Relaxed structures: P4/nmm Ba2OTe(001) on R3m InSe(0001)

5 cells of Ba2OTe(001) on 9 of InSe(0001), with [110] along [10-10]; the film is strained by +1.5% and −2.3% in the plane and +0.3% along its normal. The learned potential PET-MAD placed the film on the substrate, for up to three pairs of terminations. DFT then relaxed up to 6 Å on each side of the interface, with the rest of the substrate held and the rest of the film rigid, and the same atoms of each slab alone.

The interface (40 Ba, 54 In, 20 O, 54 Se and 20 Te atoms), relaxed in r2SCAN+rVV10:
188
Lattice="0 6.9663 0 -18.099 -3.4832 0 0 0 56" pbc="T T F"
Se -18.094 -3.477 6.992
Se -16.083 0.006 6.992
Se -12.061 0.006 6.992
Se -8.039 0.006 6.992
Se -4.017 0.006 6.992
Se -14.072 3.489 6.992
Se -10.05 3.489 6.992
Se -6.028 3.489 6.992
Se -2.006 3.489 6.992
In -18.094 -1.155 8.265
In -14.072 -1.155 8.265
In -10.05 -1.155 8.265
In -6.028 -1.155 8.265
In -16.083 2.328 8.265
In -12.061 2.328 8.265
In -8.039 2.328 8.265
In -4.017 2.328 8.265
In -2.006 5.812 8.265
In -14.077 -1.161 11.061
In -10.055 -1.161 11.061
In -6.033 -1.161 11.061
In -16.088 2.322 11.061
In -12.066 2.322 11.061
In -8.044 2.322 11.061
In -4.022 2.322 11.061
In 0 2.322 11.061
In -2.011 5.805 11.061
Se -16.088 0 12.331
Se -12.066 0 12.331
Se -8.044 0 12.331
Se -4.022 0 12.331
Se 0 0 12.331
Se -14.077 3.483 12.331
Se -10.055 3.483 12.331
Se -6.033 3.483 12.331
Se -2.011 3.483 12.331
Se -14.077 -1.161 15.436
Se -10.055 -1.161 15.436
Se -6.033 -1.161 15.436
Se -16.088 2.322 15.436
Se -12.066 2.322 15.436
Se -8.044 2.322 15.436
Se -4.022 2.322 15.436
Se 0 2.322 15.436
Se -2.011 5.805 15.436
In -16.088 -2.322 16.705
In -12.066 -2.322 16.705
In -14.077 1.161 16.705
In -10.055 1.161 16.705
In -6.033 1.161 16.705
In -2.011 1.161 16.705
In -8.044 4.644 16.705
In -4.022 4.644 16.705
In 0 4.644 16.705
In -16.088 -2.322 19.493
In -12.066 -2.322 19.493
In -14.077 1.161 19.493
In -10.055 1.161 19.493
In -6.033 1.161 19.493
In -2.011 1.161 19.493
In -8.044 4.644 19.493
In -4.022 4.644 19.493
In 0 4.644 19.493
Se -14.077 -1.161 20.764
Se -10.055 -1.161 20.764
Se -6.033 -1.161 20.764
Se -16.088 2.322 20.764
Se -12.066 2.322 20.764
Se -8.044 2.322 20.764
Se -4.022 2.322 20.764
Se 0 2.322 20.764
Se -2.011 5.805 20.764
Se -16.088 -2.322 23.868
Se -12.066 -2.322 23.868
Se -14.077 1.161 23.868
Se -10.055 1.161 23.868
Se -6.033 1.161 23.868
Se -2.011 1.161 23.868
Se -8.044 4.644 23.868
Se -4.022 4.644 23.868
Se 0 4.644 23.868
In -16.088 0.009 25.121
In -8.045 0.006 25.123
In -4.026 -0.004 25.142
In 0.001 0 25.131
In -14.079 3.482 25.131
In -10.051 3.479 25.142
In -6.032 3.489 25.123
In -12.069 -0.003 25.151
In -2.008 3.48 25.15
In -16.087 0.014 27.897
In -8.053 0.002 27.901
In -4.034 -0.019 27.938
In -14.075 3.463 27.914
In -10.039 3.466 27.937
In -6.021 3.481 27.901
In -0.001 6.947 27.915
In -12.074 -0.004 27.954
In -1.999 3.478 27.953
Se -16.087 -2.307 29.169
Se -10.059 1.143 29.226
Se -2.015 1.134 29.198
Se -18.088 1.158 29.232
Se -14.085 1.157 29.232
Se -6.045 1.17 29.196
Se -12.06 4.616 29.195
Se -4.015 4.623 29.225
Se -8.027 4.656 29.192
Ba -16.058 -0.58 32.377
Ba -8.82 -0.594 32.376
Ba -12.441 2.865 32.377
Ba -5.197 2.888 32.376
Ba -1.577 6.349 32.377
Te -12.439 -0.602 32.744
Te -5.197 -0.6 32.739
Te -16.059 2.885 32.744
Te -8.82 2.883 32.739
Te -1.578 2.881 32.744
O -16.058 -0.6 34.773
O -8.818 -0.601 34.772
O -12.439 2.88 34.773
O -5.199 2.882 34.772
O -1.578 6.363 34.773
Ba -17.869 -2.346 35.679
Ba -14.249 -2.34 35.68
Ba -17.868 1.136 35.688
Ba -14.25 1.143 35.688
Ba -10.632 1.135 35.685
Ba -7.012 1.142 35.682
Ba -3.393 1.138 35.68
Ba -10.627 4.619 35.681
Ba -7.007 4.625 35.682
Ba -3.387 4.622 35.686
O -12.44 -0.603 36.588
O -5.201 -0.603 36.588
O -16.06 2.88 36.588
O -8.82 2.88 36.588
O -1.581 2.88 36.588
Te -16.058 -0.603 38.677
Te -8.818 -0.603 38.677
Te -12.438 2.88 38.677
Te -5.198 2.88 38.677
Te -1.578 6.364 38.677
Ba -12.44 -0.603 39.032
Ba -5.201 -0.603 39.032
Ba -16.06 2.88 39.032
Ba -8.82 2.88 39.032
Ba -1.581 2.88 39.032
Ba -16.062 -0.603 42.354
Ba -8.823 -0.603 42.354
Ba -12.442 2.88 42.354
Ba -5.203 2.88 42.354
Ba -1.583 6.363 42.354
Te -12.442 -0.603 42.708
Te -5.203 -0.603 42.708
Te -16.062 2.88 42.708
Te -8.822 2.88 42.708
Te -1.583 2.88 42.708
O -16.06 -0.603 44.798
O -8.82 -0.603 44.798
O -12.44 2.88 44.798
O -5.2 2.88 44.798
O -1.58 6.363 44.798
Ba -17.877 -2.346 45.682
Ba -14.254 -2.346 45.677
Ba -17.874 1.137 45.677
Ba -14.257 1.137 45.682
Ba -10.634 1.137 45.677
Ba -7.017 1.137 45.682
Ba -3.394 1.137 45.677
Ba -10.637 4.62 45.682
Ba -7.014 4.62 45.677
Ba -3.397 4.62 45.682
O -12.434 -0.599 46.586
O -5.194 -0.599 46.586
O -16.053 2.884 46.586
O -8.814 2.884 46.586
O -1.574 2.884 46.586
Te -16.051 -0.598 48.645
Te -8.811 -0.598 48.645
Te -12.431 2.885 48.645
Te -5.191 2.885 48.645
Te -1.572 6.368 48.645
Ba -12.435 -0.598 48.97
Ba -5.196 -0.598 48.97
Ba -16.055 2.885 48.97
Ba -8.816 2.885 48.97
Ba -1.576 2.885 48.97

The strained slab of P4/nmm Ba2OTe(001) alone (40 Ba, 20 O and 20 Te atoms), relaxed in r2SCAN+rVV10:
80
Lattice="0 6.9663 0 -18.099 -3.4832 0 0 0 30.24" pbc="T T F"
Ba -16.057 -0.602 6.842
Ba -8.817 -0.604 6.842
Ba -12.437 2.878 6.841
Ba -5.197 2.879 6.841
Ba -1.576 6.365 6.841
Te -12.433 -0.605 7.165
Te -5.195 -0.603 7.167
Te -16.054 2.881 7.167
Te -8.815 2.878 7.169
Te -1.575 2.882 7.168
O -16.056 -0.602 9.227
O -8.817 -0.604 9.229
O -12.437 2.877 9.227
O -5.196 2.881 9.227
O -1.575 6.365 9.226
Ba -17.873 -2.348 10.133
Ba -14.252 -2.349 10.134
Ba -17.867 1.135 10.134
Ba -14.247 1.135 10.133
Ba -10.63 1.135 10.134
Ba -7.011 1.133 10.133
Ba -3.397 1.136 10.138
Ba -10.63 4.618 10.133
Ba -7.009 4.614 10.137
Ba -3.386 4.622 10.129
O -12.442 -0.606 11.017
O -5.203 -0.606 11.017
O -16.062 2.877 11.017
O -8.823 2.877 11.017
O -1.583 2.877 11.017
Te -16.06 -0.606 13.107
Te -8.82 -0.606 13.107
Te -12.44 2.877 13.107
Te -5.2 2.878 13.107
Te -1.581 6.361 13.107
Ba -12.442 -0.606 13.461
Ba -5.203 -0.606 13.461
Ba -16.062 2.877 13.461
Ba -8.823 2.877 13.461
Ba -1.583 2.877 13.461
Ba -16.064 -0.606 16.784
Ba -8.825 -0.606 16.784
Ba -12.445 2.877 16.784
Ba -5.205 2.877 16.784
Ba -1.585 6.361 16.784
Te -12.444 -0.606 17.138
Te -5.205 -0.606 17.138
Te -16.064 2.877 17.138
Te -8.825 2.877 17.138
Te -1.585 2.877 17.138
O -16.062 -0.606 19.227
O -8.822 -0.606 19.227
O -12.442 2.877 19.227
O -5.202 2.877 19.227
O -1.582 6.361 19.227
Ba -17.879 -2.349 20.111
Ba -14.256 -2.349 20.106
Ba -17.876 1.134 20.106
Ba -14.259 1.134 20.111
Ba -10.636 1.134 20.106
Ba -7.02 1.134 20.111
Ba -3.397 1.134 20.106
Ba -10.639 4.617 20.111
Ba -7.016 4.618 20.106
Ba -3.4 4.617 20.111
O -12.436 -0.602 21.016
O -5.196 -0.602 21.016
O -16.056 2.882 21.016
O -8.816 2.882 21.016
O -1.576 2.882 21.016
Te -16.053 -0.601 23.075
Te -8.813 -0.601 23.075
Te -12.433 2.882 23.075
Te -5.194 2.882 23.075
Te -1.574 6.365 23.075
Ba -12.438 -0.601 23.399
Ba -5.198 -0.601 23.399
Ba -16.057 2.882 23.399
Ba -8.818 2.882 23.399
Ba -1.578 2.882 23.399
